Relaxed structures from a DFT study of a Si dangling bond (backed by two Ge and one O) near the interface of HfO2/SiO2 on Si0.75Ge0.25(001) strained to Si

They can include metastable forms and reference structures, such as a clean host or a free molecule. Learned potentials proposed many of the starting structures, and made any amorphous part.

A reaction's end (ClGe22H4Hf33O130Si100, net moment 1 μB), relaxed in r2SCAN:
290
Lattice="10.8885 0 0 0 10.8885 0 1.0626 -0.3853 38.1647" pbc="T T T"
O 2.832 2.765 0.084
O 8.289 8.126 0.134
Si 4.032 3.868 0.231
Si 9.46 9.256 0.206
Si 1.58 1.753 0.331
Si 1.989 7.059 0.294
Si 4.071 9.399 0.328
Si 7.184 6.971 0.409
Si 7.492 1.792 0.49
Si 9.128 3.564 0.494
Si 0.23 8.131 1.505
Si 8.5 0.04 1.639
Ge 2.793 0.062 1.565
Si 5.662 2.765 1.605
Si 3.052 5.505 1.646
Ge 8.286 5.381 1.738
Ge 5.577 8.16 1.661
Ge 0.052 2.748 1.773
Si 4.28 1.372 2.945
Ge 1.542 4.206 3.004
Si 9.793 6.781 2.967
Si 1.494 9.511 2.986
Ge 7.008 9.607 2.981
Si 6.9 4.079 3.138
Si 4.315 6.785 3.133
Si 9.751 1.283 3.18
Si 5.598 0.036 4.38
Ge 2.918 2.731 4.364
Si 8.331 2.704 4.432
Si 0.186 5.501 4.442
Si 2.896 8.193 4.379
Ge 8.39 8.152 4.357
Si 5.635 5.452 4.528
Si 0.235 10.834 4.483
Si 1.573 1.36 5.809
Si 6.96 1.36 5.762
Si 4.242 4.092 5.801
Si 9.719 4.088 5.785
Si 1.55 6.847 5.764
Si 7.026 6.82 5.829
Si 4.27 9.542 5.775
Si 9.722 9.511 5.789
Ge 8.337 -0.004 7.148
Si 2.951 0.036 7.172
Ge 5.597 2.706 7.157
Si 11.083 2.725 7.165
Ge 2.89 5.475 7.17
Si 8.395 5.465 7.177
Ge 11.054 8.14 7.181
Si 5.642 8.187 7.171
Si 9.722 1.363 8.533
Ge 6.984 4.113 8.548
Si 4.278 1.361 8.597
Si 1.527 4.097 8.556
Si 4.302 6.813 8.552
Si 9.708 6.79 8.608
Si 6.991 9.527 8.571
Ge 1.556 9.56 8.55
Si 5.675 0.019 9.944
Si 11.022 -0.004 9.918
Si 2.933 2.786 9.909
Ge 8.344 2.693 9.957
Si 11.08 5.439 9.958
Si 5.618 5.462 9.952
Ge 2.948 8.168 9.963
Si 8.345 8.176 9.951
Si 1.538 1.389 11.141
Si 9.687 4.105 11.295
Si 1.547 6.798 11.335
Si 6.97 6.822 11.298
Si 4.357 9.553 11.299
Si 6.987 1.335 11.404
Si 4.295 4.106 11.365
Si 9.681 9.536 11.36
Ge 2.943 0.099 12.518
Ge 11.042 2.651 12.556
Si 2.962 5.525 12.712
Ge 8.319 5.467 12.703
Si 11.082 8.173 12.689
Si 8.322 -0.032 12.807
Si 5.646 2.723 12.77
Ge 5.667 8.182 12.759
Ge 1.549 4.063 13.895
Si 1.63 9.587 13.886
Si 4.273 1.322 14.086
Si 9.755 1.31 14.076
Si 9.73 6.84 14.087
Si 6.97 4.093 14.171
Si 4.222 6.901 14.196
Ge 7.02 9.515 14.36
Si 2.628 2.494 15.241
Si 10.906 5.204 15.243
Si 0.532 0.167 15.312
Si 8.698 2.96 15.331
Si 3.243 8.759 15.364
Si 5.039 10.408 15.412
Si 5.825 5.748 15.459
Si 8.24 7.824 15.636
O 1.556 1.367 15.754
O 9.804 4.093 15.809
O 7.05 6.74 15.897
H 0.787 5.814 16.347
O 3.059 3.296 16.585
O 8.163 2.184 16.668
O 11.173 10.236 16.718
H 5.276 -0.048 16.819
O 2.458 8.637 16.834
O 5.101 5.401 16.879
O 8.887 8.064 17.132
Si 1.26 9.352 17.69
Si 2.587 3.369 18.13
O 6.468 3.546 18.055
Si 7.851 2.708 18.168
O 1.062 3.963 18.239
O 10.023 5.896 18.166
Si 5.305 4.646 18.285
Si 9.775 7.485 18.37
O 11.206 8.238 18.39
O 2.679 1.889 18.748
O 9.221 3.454 18.66
O 3.82 4.209 18.803
Si 10.496 4.477 18.815
O 1.949 10.254 18.844
O 7.44 1.491 19.124
O 5.941 5.573 19.453
Si 2.058 0.746 19.689
O 8.992 7.725 19.799
O 0.559 1.271 20.053
O 6.663 10.062 20.142
Si 7.526 0.539 20.413
O 10.724 4.724 20.385
O 9.122 0.25 20.599
O 2.921 0.559 21.037
Si 6.384 5.182 20.966
Si 10.383 1.025 21.218
O 7.829 4.524 21.234
Si 9.192 7.983 21.392
Hf 5.996 8.791 21.473
O 5.283 4.148 21.595
O 6.383 6.653 21.672
O 10.365 8.945 21.743
O 7.069 1.207 21.803
O 3.249 5.746 21.821
Hf 9.712 4.455 21.992
O 4.145 8.22 22.039
O 10.024 2.409 22.063
O 9.32 6.573 22.246
O 7.854 8.565 22.221
O 2.849 3.13 22.323
Si 3.886 4.354 22.35
O 1.546 7.686 22.309
O 11.036 0.271 22.498
Si 3.01 7.174 22.527
O 5.386 10.27 22.733
Hf 3.144 1.023 22.946
O 11.288 4.804 23.305
Hf 0.69 9.224 23.283
O 2.58 9.944 23.448
Hf 7.579 6.63 23.497
Hf 6.574 0.842 23.691
O 4.898 1.95 23.739
O 1.587 1.802 23.892
O 3.837 4.589 24.008
O 6.467 4.999 23.978
Hf 10.431 1.529 24.121
O 8.857 4.854 24.112
O 8.405 1.972 24.165
O 3.344 7.196 24.202
O 5.877 7.607 24.2
Hf 1.842 3.818 24.331
Hf 4.435 9.184 24.283
O 11.458 7.819 24.817
Hf 10.427 6.023 24.892
O 10.631 10.59 24.894
O 8.726 7.443 24.952
O 6.221 10.139 25.044
Hf 5.036 5.913 25.142
O 3.715 0.326 25.213
Hf 7.498 3.597 25.171
O 10.997 3.063 25.417
O 1.378 5.47 25.622
O 6.576 1.663 25.701
Hf 4.538 2.191 25.875
O 2.713 3.001 26.057
O 5.583 4.002 26.09
Hf 2.154 7.307 26.164
O 3.711 8.762 26.182
O 6.697 6.262 26.485
O 3.759 6.015 26.664
O 8.598 9.753 26.689
O 9.791 5.986 26.768
Hf 6.814 -0.256 26.911
Hf 8.296 7.573 26.948
Hf 10.518 10.407 26.948
O 1.455 0.764 27.012
O 1.279 9.111 27.023
O 7.991 3.746 27.063
Hf 3.021 10.463 27.06
O 9.919 1.44 27.184
Hf 0.939 2.705 27.316
O 4.685 0.885 27.507
O 6.465 8.814 27.706
Hf 6.508 4.909 28.056
O 1.942 6.891 28.218
O 9.976 7.934 28.179
O 7.261 1.122 28.345
O 10.386 3.902 28.358
Hf 8.871 2.484 28.525
O 2.237 3.784 28.476
O 4.902 3.666 28.622
Hf 3.381 5.463 28.648
O 8.031 6.152 28.707
Hf 9.966 5.847 28.91
O 5.223 6.391 29.011
O 2.794 9.686 29.017
O 10.62 10.327 29.03
Hf 0.841 8.504 29.129
Hf 5.589 1.861 29.362
O 0.919 1.862 29.5
Hf 5.753 8.339 29.549
O 7.299 3.457 29.56
O 5.398 10.49 29.818
O 3.717 1.497 30.052
O 11.096 6.93 30.266
O 9.272 1.861 30.425
Hf 2.354 2.969 30.361
O 7.427 8.246 30.438
O 2.899 5.117 30.531
Hf 10.899 0.492 30.735
Hf 3.588 10.353 30.684
O 9.539 4.665 30.892
O 0.945 9.375 31.03
O 4.438 8.495 31.097
O 5.855 2.469 31.397
Hf 7.933 3.229 31.539
O 1.924 0.89 31.756
O 1.061 3.697 31.807
Si 7.762 8.382 32.011
Si 10.584 4.512 32.108
O 3.519 3.396 32.211
O 7.05 4.88 32.227
O 9.226 7.848 32.285
Hf 11.22 7.875 32.296
O 2.413 7.229 32.424
O 7.496 9.924 32.431
O 9.903 0.104 32.467
Hf 2.532 5.21 32.61
Si 4.828 2.59 32.664
O 7.811 1.695 32.788
O 11.242 5.821 32.775
O 6.577 7.535 32.799
O 3.137 9.839 32.835
Si 8.409 0.235 33.048
O 4.239 1.112 33.035
Si 2.718 0.482 33.14
O 4.726 5.979 33.121
O 9.759 3.592 33.204
Si 6.378 5.931 33.216
Hf 4.08 7.998 33.186
O 5.427 3.311 34.002
O 11.181 8.693 34.105
O 1.901 0.789 34.462
O 2.406 5.141 34.576
O 7.154 5.83 34.648
O 8.121 0.016 34.682
H 6.698 9.897 34.74
Si 9.977 3.429 34.86
O 3.294 7.575 34.976
Cl 5.558 9.323 35.123
O 11.5 2.897 35.217
O 8.819 2.438 35.366
O 9.584 4.885 35.425
O 9.208 7.459 35.386
O 3.472 2.541 35.486
Si 5.091 2.815 35.534
Si 10.721 8.096 35.523
Si 1.941 1.965 35.586
Si 8.447 6.045 35.614
Si 2.363 6.391 35.598
Si 7.784 1.244 35.714
O 6.187 1.596 35.689
O 11.733 6.889 35.887
O 5.416 3.807 36.789
O 10.796 9.172 36.771
O 1.84 1.269 37.046
O 2.807 5.854 37.073
O 7.836 5.971 37.117
O 8.13 0.752 37.2
H 10.688 3.611 37.34
O 4.02 7.913 37.99

A reaction's end (ClGe22H4Hf33O130Si100, net moment 1 μB), relaxed in r2SCAN:
290
Lattice="10.8885 0 0 0 10.8885 0 1.0626 -0.3853 38.1647" pbc="T T T"
O 2.835 2.731 0.124
Si 4.034 3.838 0.202
O 8.286 8.115 0.198
Si 9.458 9.241 0.213
Si 1.578 1.718 0.289
Si 1.921 6.962 0.299
Si 4.044 9.274 0.305
Si 7.197 6.937 0.394
Si 7.518 1.795 0.468
Si 9.158 3.557 0.491
Ge 2.819 0.015 1.518
Si 0.21 8.091 1.527
Si 8.489 0.026 1.644
Si 5.672 2.744 1.595
Si 3.037 5.447 1.657
Ge 5.573 8.102 1.672
Ge 0.06 2.702 1.778
Ge 8.295 5.352 1.755
Si 4.285 1.336 2.913
Ge 1.54 4.154 3.008
Si 9.783 6.754 2.979
Si 1.51 9.481 2.963
Ge 6.997 9.576 2.967
Si 6.898 4.049 3.137
Si 4.301 6.744 3.131
Si 9.746 1.252 3.184
Si 5.592 0.006 4.382
Ge 2.924 2.683 4.372
Si 8.329 2.677 4.441
Ge 8.379 8.127 4.372
Si 2.891 8.162 4.383
Si 5.631 5.42 4.531
Si 0.179 5.459 4.453
Si 0.247 10.801 4.474
Si 1.571 1.324 5.811
Si 6.959 1.327 5.759
Si 4.244 4.056 5.798
Si 9.713 4.056 5.795
Si 1.547 6.811 5.762
Si 7.017 6.791 5.833
Si 4.266 9.512 5.775
Si 9.729 9.482 5.782
Si 2.948 0.003 7.183
Ge 8.341 -0.035 7.154
Ge 5.598 2.674 7.169
Si 11.083 2.694 7.174
Ge 2.889 5.439 7.178
Si 8.389 5.437 7.188
Ge 11.052 8.108 7.189
Si 5.638 8.16 7.18
Si 9.72 1.335 8.537
Si 4.274 1.331 8.602
Si 1.525 4.067 8.563
Ge 6.982 4.084 8.555
Si 4.299 6.784 8.555
Si 9.704 6.762 8.614
Ge 1.552 9.529 8.554
Si 6.992 9.498 8.575
Si 11.02 -0.033 9.931
Si 2.932 2.758 9.922
Si 5.675 -0.007 9.953
Ge 8.343 2.665 9.973
Si 5.615 5.435 9.966
Si 11.078 5.412 9.968
Ge 2.946 8.139 9.975
Si 8.343 8.148 9.964
Si 1.536 1.36 11.15
Si 9.685 4.08 11.304
Si 1.544 6.772 11.342
Si 6.968 6.794 11.307
Si 4.357 9.526 11.303
Si 6.984 1.309 11.415
Si 4.292 4.08 11.377
Si 9.678 9.51 11.37
Ge 2.941 0.072 12.535
Ge 11.041 2.624 12.573
Ge 8.315 5.438 12.724
Si 2.96 5.503 12.724
Si 11.08 8.147 12.701
Si 8.32 -0.057 12.819
Si 5.646 2.701 12.786
Ge 5.667 8.159 12.773
Ge 1.545 4.045 13.902
Si 1.627 9.562 13.896
Si 4.27 1.301 14.098
Si 9.749 1.285 14.087
Si 9.729 6.817 14.096
Si 6.964 4.068 14.192
Si 4.216 6.884 14.205
Ge 7.018 9.492 14.37
Si 0.528 0.144 15.327
Si 2.624 2.481 15.259
Si 10.906 5.183 15.261
Si 8.693 2.931 15.357
Si 3.238 8.743 15.383
Si 5.041 10.392 15.426
Si 5.816 5.731 15.479
O 1.55 1.348 15.745
Si 8.244 7.803 15.652
O 9.803 4.069 15.801
O 7.052 6.719 15.887
H 0.794 5.796 16.356
O 3.047 3.291 16.59
O 8.167 2.154 16.686
O 11.174 10.213 16.723
H 5.288 -0.065 16.83
O 2.459 8.629 16.844
O 5.08 5.407 16.887
O 8.894 8.053 17.13
Si 1.262 9.342 17.717
O 6.472 3.558 18.004
Si 2.58 3.361 18.147
Si 7.841 2.706 18.186
O 1.056 3.96 18.237
O 10.017 5.885 18.151
Si 5.306 4.643 18.297
Si 9.773 7.471 18.386
O 11.21 8.216 18.388
O 2.671 1.874 18.738
O 9.219 3.449 18.651
O 3.821 4.196 18.803
Si 10.492 4.474 18.832
O 1.946 10.253 18.853
O 7.395 1.511 19.144
O 5.952 5.567 19.448
Si 2.055 0.747 19.712
O 8.986 7.729 19.794
O 11.443 1.276 20.051
O 6.649 10.07 20.153
Si 7.51 0.545 20.433
O 10.723 4.738 20.389
O 9.115 0.279 20.572
O 2.923 0.566 21.047
Si 6.395 5.2 20.975
Si 10.371 1.043 21.22
O 7.835 4.529 21.216
Si 9.193 8.004 21.393
Hf 5.984 8.814 21.512
O 5.282 4.173 21.59
O 6.403 6.679 21.655
O 10.378 8.963 21.707
O 7.071 1.207 21.824
O 3.239 5.761 21.81
O 4.125 8.229 21.948
Hf 9.71 4.473 22.015
O 10.02 2.431 22.052
O 9.318 6.591 22.234
O 7.868 8.594 22.225
O 2.862 3.14 22.318
Si 3.884 4.376 22.349
O 1.538 7.701 22.3
O 11.014 0.286 22.497
Si 3.008 7.2 22.504
O 5.358 10.301 22.755
Hf 3.158 1.04 22.969
O 11.294 4.823 23.299
Hf 0.685 9.239 23.278
O 2.575 9.955 23.444
Hf 7.589 6.669 23.505
Hf 6.574 0.857 23.724
O 4.905 1.978 23.754
O 1.585 1.818 23.883
O 3.833 4.623 23.999
O 6.471 5.037 23.954
Hf 10.43 1.549 24.134
O 8.86 4.878 24.101
O 8.403 1.996 24.159
O 3.355 7.241 24.178
O 5.874 7.654 24.159
Hf 1.844 3.836 24.336
Hf 4.42 9.224 24.316
O 11.46 7.836 24.81
Hf 10.43 6.04 24.905
O 8.739 7.469 24.95
O 10.631 10.605 24.879
Hf 5.038 5.945 25.124
O 6.213 10.158 25.069
O 3.71 0.345 25.206
Hf 7.489 3.622 25.161
O 11.003 3.094 25.41
O 1.389 5.494 25.616
O 6.58 1.687 25.71
Hf 4.542 2.213 25.897
O 2.718 3.023 26.053
O 5.579 4.03 26.057
Hf 2.153 7.332 26.168
O 3.713 8.787 26.201
O 6.701 6.283 26.453
O 3.765 6.048 26.647
O 8.595 9.781 26.678
O 9.802 6.01 26.772
Hf 6.804 -0.256 26.947
Hf 10.511 10.442 26.942
O 1.453 0.792 26.988
O 7.991 3.776 27.044
Hf 8.296 7.598 26.955
O 1.271 9.134 27.018
Hf 3.005 10.483 27.085
O 9.914 1.478 27.155
Hf 0.942 2.732 27.332
O 4.688 0.885 27.503
O 6.508 8.798 27.725
Hf 6.504 4.932 28.039
O 1.946 6.923 28.212
O 9.958 7.953 28.193
O 7.27 1.145 28.338
O 10.381 3.934 28.353
Hf 8.87 2.514 28.512
O 2.244 3.815 28.473
O 4.909 3.661 28.572
Hf 3.377 5.493 28.64
O 8.019 6.179 28.691
Hf 9.956 5.87 28.931
O 5.232 6.393 28.998
O 2.766 9.727 29.035
O 10.605 10.364 28.995
Hf 0.817 8.533 29.132
Hf 5.597 1.886 29.355
O 0.919 1.899 29.458
O 7.296 3.488 29.545
Hf 5.796 8.326 29.585
O 5.434 10.482 29.781
O 3.731 1.515 30.044
O 11.101 6.944 30.266
O 9.266 1.9 30.408
Hf 2.354 2.988 30.367
O 2.929 5.146 30.52
O 7.443 8.198 30.507
Hf 10.895 0.524 30.72
Hf 3.639 10.363 30.683
O 9.533 4.7 30.894
O 11.737 9.412 31.007
O 4.47 8.505 31.1
O 5.862 2.477 31.382
Hf 7.934 3.246 31.537
O 1.877 0.977 31.723
O 1.066 3.76 31.774
Si 10.591 4.558 32.104
Si 7.787 8.398 32.08
O 3.526 3.431 32.196
O 7.059 4.898 32.237
Hf 11.252 7.914 32.315
O 2.385 7.285 32.448
O 9.241 7.835 32.358
O 7.567 9.959 32.406
O 9.942 0.182 32.458
Si 4.808 2.582 32.632
Hf 2.561 5.301 32.593
O 2.987 9.836 32.712
O 7.823 1.723 32.794
O 11.234 5.855 32.795
O 6.592 7.566 32.881
O 4.194 1.104 32.962
Si 8.448 0.265 33.058
Si 2.671 0.478 33.083
O 4.743 5.999 33.135
O 9.78 3.613 33.2
Si 6.387 5.949 33.229
Hf 4.185 8.092 33.25
O 5.421 3.273 33.984
H 5.109 9.507 34.015
O 11.188 8.747 34.132
O 1.894 0.788 34.437
O 2.404 5.135 34.568
O 8.293 0.07 34.687
O 7.189 5.809 34.659
Si 9.993 3.451 34.845
O 3.38 7.551 35.028
O 11.505 2.894 35.234
O 8.803 2.529 35.403
O 9.655 4.918 35.43
O 9.236 7.47 35.441
O 3.491 2.501 35.509
Si 5.112 2.773 35.505
Si 10.747 8.114 35.525
Si 1.946 1.955 35.552
Si 8.486 6.045 35.598
Si 2.399 6.388 35.579
Si 7.835 1.25 35.676
O 6.23 1.592 35.695
O 11.785 6.935 35.909
O 5.409 3.776 36.783
O 10.804 9.175 36.808
Cl 6.027 9.446 36.755
O 1.832 1.259 37.031
O 2.777 5.783 37.075
O 7.874 5.932 37.118
O 8.199 0.788 37.185
H 10.736 3.633 37.356
O 3.951 7.829 38.079

A reaction's end (ClGe22H4Hf33O130Si100, net moment 1 μB), relaxed in HSE06:
290
Lattice="10.8885 0 0 0 10.8885 0 1.0626 -0.3853 38.1647" pbc="T T T"
O 2.834 2.752 0.11
Si 4.031 3.855 0.246
O 8.291 8.122 0.16
Si 9.462 9.247 0.22
Si 1.583 1.742 0.344
Si 1.986 7.058 0.304
Si 4.066 9.394 0.345
Si 7.185 6.969 0.42
Si 7.487 1.786 0.51
Si 9.117 3.551 0.517
Si 0.23 8.124 1.518
Si 8.499 0.031 1.648
Ge 2.79 0.056 1.585
Si 5.658 2.759 1.624
Si 3.049 5.499 1.65
Ge 5.574 8.151 1.674
Ge 10.937 2.739 1.782
Ge 8.281 5.375 1.753
Si 4.28 1.365 2.958
Ge 1.538 4.202 3.008
Si 9.793 6.774 2.975
Si 1.489 9.503 2.999
Ge 7.006 9.602 2.989
Si 4.311 6.774 3.142
Si 9.748 1.273 3.188
Si 6.894 4.073 3.151
Si 5.596 0.029 4.387
Ge 2.914 2.727 4.369
Si 8.329 2.697 4.435
Si 0.183 5.494 4.447
Ge 8.388 8.145 4.36
Si 2.894 8.186 4.383
Si 5.631 5.445 4.537
Si 0.232 10.827 4.492
Si 1.57 1.355 5.812
Si 6.958 1.355 5.762
Si 4.237 4.086 5.804
Si 9.716 4.081 5.787
Si 1.547 6.841 5.764
Si 7.024 6.815 5.833
Si 4.268 9.536 5.778
Si 9.719 9.504 5.792
Ge 8.335 -0.009 7.147
Si 2.95 0.031 7.171
Ge 5.594 2.7 7.156
Si 11.08 2.72 7.164
Ge 2.886 5.471 7.17
Si 8.394 5.459 7.176
Ge 11.052 8.133 7.181
Si 5.64 8.182 7.17
Si 9.72 1.359 8.53
Ge 6.982 4.108 8.545
Si 4.301 6.809 8.549
Ge 1.554 9.557 8.547
Si 4.274 1.355 8.596
Si 1.523 4.092 8.554
Si 9.706 6.784 8.606
Si 6.988 9.522 8.568
Si 5.673 0.014 9.938
Si 11.019 -0.009 9.911
Si 2.93 2.783 9.902
Si 5.614 5.458 9.945
Si 8.343 8.172 9.944
Ge 8.342 2.688 9.953
Si 11.079 5.434 9.953
Ge 2.948 8.165 9.959
Si 1.535 1.385 11.129
Si 9.686 4.102 11.286
Si 1.545 6.795 11.327
Si 6.966 6.819 11.284
Si 4.358 9.55 11.293
Si 9.679 9.533 11.35
Si 6.983 1.33 11.399
Si 4.292 4.103 11.355
Ge 2.942 0.098 12.505
Ge 11.039 2.645 12.544
Si 2.965 5.527 12.7
Ge 8.315 5.467 12.688
Ge 5.669 8.178 12.749
Si 11.079 8.169 12.676
Si 8.321 -0.037 12.795
Si 5.642 2.72 12.758
Ge 1.55 4.063 13.876
Si 1.629 9.583 13.869
Si 4.271 1.32 14.072
Si 9.751 1.304 14.063
Si 9.725 6.84 14.07
Si 6.966 4.093 14.151
Si 4.224 6.899 14.187
Ge 7.021 9.509 14.347
Si 2.624 2.492 15.225
Si 10.897 5.199 15.217
Si 0.533 0.165 15.29
Si 8.69 2.957 15.309
Si 3.244 8.76 15.342
Si 5.831 5.746 15.446
Si 5.039 10.405 15.388
Si 8.241 7.82 15.626
O 1.551 1.366 15.721
O 9.792 4.091 15.772
O 7.053 6.738 15.878
H 0.767 5.803 16.331
O 8.154 2.192 16.649
O 3.045 3.289 16.573
O 11.183 10.239 16.698
H 5.275 -0.057 16.797
O 2.467 8.647 16.815
O 5.118 5.389 16.867
O 8.89 8.058 17.119
Si 1.27 9.359 17.67
Si 2.58 3.373 18.116
O 6.464 3.532 18.06
Si 7.854 2.708 18.151
O 1.062 3.976 18.232
O 10.036 5.907 18.166
Si 5.308 4.637 18.275
Si 9.785 7.494 18.358
O 11.214 8.248 18.366
O 9.218 3.468 18.63
O 2.662 1.898 18.741
O 3.818 4.207 18.78
Si 10.496 4.483 18.804
O 1.955 10.26 18.826
O 7.466 1.487 19.11
O 5.937 5.561 19.447
Si 2.052 0.748 19.676
O 9.015 7.741 19.79
O 11.438 1.253 20.046
O 6.659 10.069 20.128
Si 7.524 0.54 20.403
O 10.707 4.71 20.376
O 9.115 0.247 20.61
O 2.915 0.572 21.022
Si 6.374 5.182 20.962
Si 10.379 1.021 21.216
O 7.813 4.528 21.244
Si 9.192 7.98 21.386
Hf 5.992 8.791 21.453
O 5.268 4.16 21.595
O 6.369 6.654 21.662
O 7.058 1.208 21.787
O 3.239 5.758 21.829
O 10.353 8.938 21.774
Hf 9.702 4.454 21.988
O 4.149 8.226 22.038
O 10.024 2.405 22.058
O 9.31 6.567 22.23
O 7.845 8.552 22.199
O 2.844 3.147 22.329
O 1.553 7.705 22.309
Si 3.878 4.369 22.354
O 11.034 0.272 22.496
Si 3.012 7.188 22.53
O 5.409 10.255 22.731
Hf 3.128 1.034 22.931
O 11.268 4.8 23.308
Hf 0.695 9.233 23.29
O 2.59 9.957 23.441
Hf 7.571 6.632 23.487
Hf 6.572 0.847 23.678
O 4.883 1.934 23.728
O 1.578 1.817 23.879
O 3.833 4.599 24.008
O 6.464 5.006 23.986
Hf 10.43 1.54 24.112
O 8.847 4.861 24.106
O 8.399 1.981 24.16
O 3.345 7.209 24.201
O 5.875 7.604 24.206
Hf 1.836 3.827 24.334
Hf 4.44 9.191 24.283
O 11.455 7.826 24.819
Hf 10.419 6.03 24.888
O 8.72 7.434 24.946
O 10.634 10.608 24.895
O 6.219 10.153 25.045
Hf 5.036 5.914 25.15
O 3.71 0.327 25.225
Hf 7.49 3.604 25.175
O 11 3.061 25.419
O 1.371 5.482 25.61
O 6.566 1.676 25.681
Hf 4.53 2.187 25.861
O 2.707 3.004 26.05
O 5.577 4.004 26.092
Hf 2.152 7.313 26.166
O 3.702 8.771 26.178
O 6.693 6.264 26.493
O 3.751 6.024 26.666
O 8.604 9.756 26.686
O 9.786 5.994 26.765
Hf 6.822 -0.25 26.908
Hf 8.299 7.572 26.947
Hf 10.524 10.421 26.949
O 1.457 0.767 27.021
O 1.279 9.118 27.029
O 7.978 3.748 27.07
Hf 3.021 10.466 27.068
O 9.925 1.449 27.197
Hf 0.937 2.706 27.32
O 4.685 0.9 27.504
O 6.477 8.828 27.713
Hf 6.509 4.918 28.064
O 1.94 6.895 28.216
O 9.978 7.928 28.18
O 7.255 1.135 28.337
O 10.382 3.908 28.359
Hf 8.868 2.493 28.529
O 2.238 3.784 28.478
O 4.906 3.684 28.639
Hf 3.381 5.466 28.649
O 8.033 6.16 28.707
Hf 9.968 5.856 28.907
O 5.217 6.406 29.011
O 2.795 9.689 29.026
O 10.624 10.325 29.027
Hf 0.84 8.507 29.129
Hf 5.587 1.868 29.362
O 0.918 1.868 29.513
O 7.298 3.457 29.569
Hf 5.758 8.351 29.554
O 5.394 10.496 29.81
O 3.72 1.504 30.057
O 11.093 6.934 30.265
O 9.264 1.855 30.422
Hf 2.355 2.975 30.364
O 2.89 5.113 30.529
O 7.425 8.264 30.452
Hf 10.894 0.491 30.735
Hf 3.593 10.363 30.689
O 9.548 4.647 30.915
O 0.932 9.374 31.03
O 4.45 8.513 31.106
O 5.862 2.464 31.407
Hf 7.936 3.228 31.547
O 1.926 0.882 31.758
O 1.074 3.696 31.822
Si 7.772 8.391 32.02
Si 10.597 4.504 32.126
O 3.532 3.407 32.204
O 7.056 4.876 32.246
O 9.234 7.856 32.281
Hf 11.223 7.873 32.299
O 2.424 7.231 32.426
O 9.908 0.11 32.469
O 7.51 9.927 32.454
Hf 2.54 5.214 32.612
Si 4.829 2.592 32.667
O 7.826 1.698 32.797
O 11.257 5.82 32.77
O 6.597 7.536 32.808
O 3.145 9.846 32.839
O 4.23 1.119 33.032
Si 8.423 0.241 33.062
Si 2.717 0.485 33.143
O 4.745 5.994 33.131
O 9.789 3.593 33.234
Si 6.395 5.937 33.228
Hf 4.083 8.001 33.191
O 5.418 3.302 34.013
O 11.177 8.683 34.113
O 1.903 0.794 34.465
O 2.418 5.155 34.577
O 8.143 0.025 34.694
O 7.171 5.834 34.657
H 6.697 9.878 34.756
Si 9.995 3.428 34.887
O 3.305 7.582 34.98
Cl 5.568 9.312 35.149
O 11.514 2.893 35.252
O 8.837 2.438 35.386
O 9.222 7.449 35.404
O 3.481 2.524 35.505
Si 5.097 2.803 35.544
O 9.591 4.879 35.452
Si 10.73 8.092 35.533
Si 1.95 1.953 35.603
Si 8.457 6.042 35.63
Si 2.378 6.399 35.602
Si 7.799 1.246 35.724
O 6.203 1.597 35.689
O 11.749 6.894 35.893
O 5.417 3.786 36.807
O 10.8 9.159 36.788
O 1.856 1.248 37.056
O 2.816 5.864 37.077
O 7.84 5.974 37.128
O 8.128 0.762 37.215
H 10.666 3.594 37.358
O 4.011 7.916 38.014
